Relaxed structures: R-3 MgTiO3(0001) on R-3 NiTiO3(0001)

1 cell of MgTiO3(0001) on 1 of NiTiO3(0001), with [2-1-10] along [2-1-10]; the film is strained by −0.5% and −0.5% in the plane and +0.5% along its normal. The learned potential PET-MAD placed the film on the substrate, for up to three pairs of terminations. DFT then relaxed up to 6 Å on each side of the interface, with the rest of the substrate held and the rest of the film rigid, and the same atoms of each slab alone.

The interface (8 Mg, 8 Ni, 48 O and 16 Ti atoms), relaxed in r2SCAN+rVV10:
80
Lattice="5.0184 0 0 2.5092 4.3461 0 0 0 50.4" pbc="T T F"
Ni 2.508 1.449 7.587
O 4.362 1.4 7.941
O 6.643 3.079 7.942
O 4.046 4.214 7.94
Ti 5.017 2.897 8.774
Ti 2.509 4.346 9.278
O 5.737 1.51 10.147
O 3.458 2.97 10.15
O 5.862 4.214 10.149
Ni 2.509 1.449 11.11
Ni 5.018 2.898 11.635
O 1.69 0.142 12.577
O 4.05 1.392 12.577
O 1.787 2.812 12.577
Ti 0 0 13.372
Ti 2.509 1.449 13.988
O 3.477 0.056 14.783
O 0.819 1.306 14.783
O 3.231 2.983 14.783
Ni 5.018 2.897 15.729
Ni 0 0 16.183
O 4.199 1.591 17.13
O 6.56 2.841 17.13
O 4.297 4.26 17.13
Ti 2.509 1.449 17.924
Ti 5.018 2.897 18.541
O 3.231 0.086 19.335
O 0.968 1.505 19.335
O 3.329 2.755 19.335
Ni 2.508 4.345 20.304
Ni 2.508 1.448 20.749
O 4.298 1.364 21.712
O 6.701 3.04 21.712
O 4.049 4.284 21.713
Ti 5.016 2.896 22.497
Ti 7.525 4.344 23.144
O 5.731 1.529 23.931
O 3.473 2.958 23.931
O 5.841 4.199 23.931
Ni 2.505 1.446 24.888
Mg 5.014 2.895 25.386
O 1.668 0.157 26.328
O 4.04 1.367 26.328
O 1.806 2.816 26.328
Ti 7.523 4.344 27.128
Ti 2.504 1.446 27.75
O 3.481 0.082 28.553
O 0.835 1.283 28.552
O 3.197 2.974 28.553
Mg 5.013 2.895 29.464
Mg 7.522 4.344 30.046
O 4.166 1.609 30.955
O 6.552 2.805 30.956
O 4.322 4.272 30.956
Ti 2.505 1.446 31.773
Ti 5.014 2.895 32.375
O 3.194 0.07 33.193
O 0.967 1.537 33.193
O 3.352 2.732 33.193
Mg 7.523 4.344 34.095
Mg 2.504 1.447 34.68
O 4.322 1.375 35.582
O 6.676 3.058 35.582
O 4.042 4.253 35.582
Ti 5.014 2.895 36.4
Ti 7.523 4.344 37.002
O 5.703 1.519 37.819
O 3.476 2.986 37.819
O 5.862 4.181 37.82
Mg 2.503 1.446 38.749
Mg 5.012 2.895 39.284
O 1.662 0.132 40.24
O 4.064 1.375 40.239
O 1.786 2.834 40.24
Ti 5.013 0 41.108
Ti 2.504 1.449 41.614
O 3.475 0.132 42.446
O 0.879 1.266 42.447
O 3.158 2.947 42.449
Mg 5.013 2.898 42.802

The strained slab of R-3 MgTiO3(0001) alone (8 Mg, 24 O and 8 Ti atoms), relaxed in r2SCAN+rVV10:
40
Lattice="5.0184 0 0 2.5092 4.3461 0 0 0 30.24" pbc="T T F"
Mg 5.015 2.898 6.755
O 1.62 0.182 7.057
O 4.045 1.315 7.057
O 1.852 2.849 7.057
Ti 5.015 0 7.895
Ti 2.506 1.449 8.387
O 3.456 0.071 9.265
O 0.838 1.315 9.265
O 3.224 2.96 9.265
Mg 5.015 2.897 10.223
Mg 5.015 0 10.767
O 4.168 1.611 11.689
O 6.554 2.807 11.69
O 4.324 4.274 11.69
Ti 2.506 1.448 12.507
Ti 5.016 2.897 13.109
O 3.196 0.072 13.927
O 0.969 1.539 13.927
O 3.354 2.734 13.927
Mg 5.015 0 14.829
Mg 2.506 1.449 15.414
O 4.324 1.377 16.316
O 6.678 3.06 16.316
O 4.044 4.255 16.317
Ti 5.016 2.897 17.134
Ti 5.016 0 17.736
O 5.705 1.521 18.554
O 3.478 2.988 18.553
O 5.864 4.183 18.554
Mg 2.505 1.448 19.483
Mg 5.014 2.897 20.018
O 1.664 0.134 20.974
O 4.066 1.377 20.973
O 1.788 2.836 20.975
Ti 5.015 0.002 21.843
Ti 2.506 1.451 22.348
O 3.477 0.134 23.18
O 0.881 1.268 23.181
O 3.16 2.95 23.183
Mg 5.015 2.9 23.536
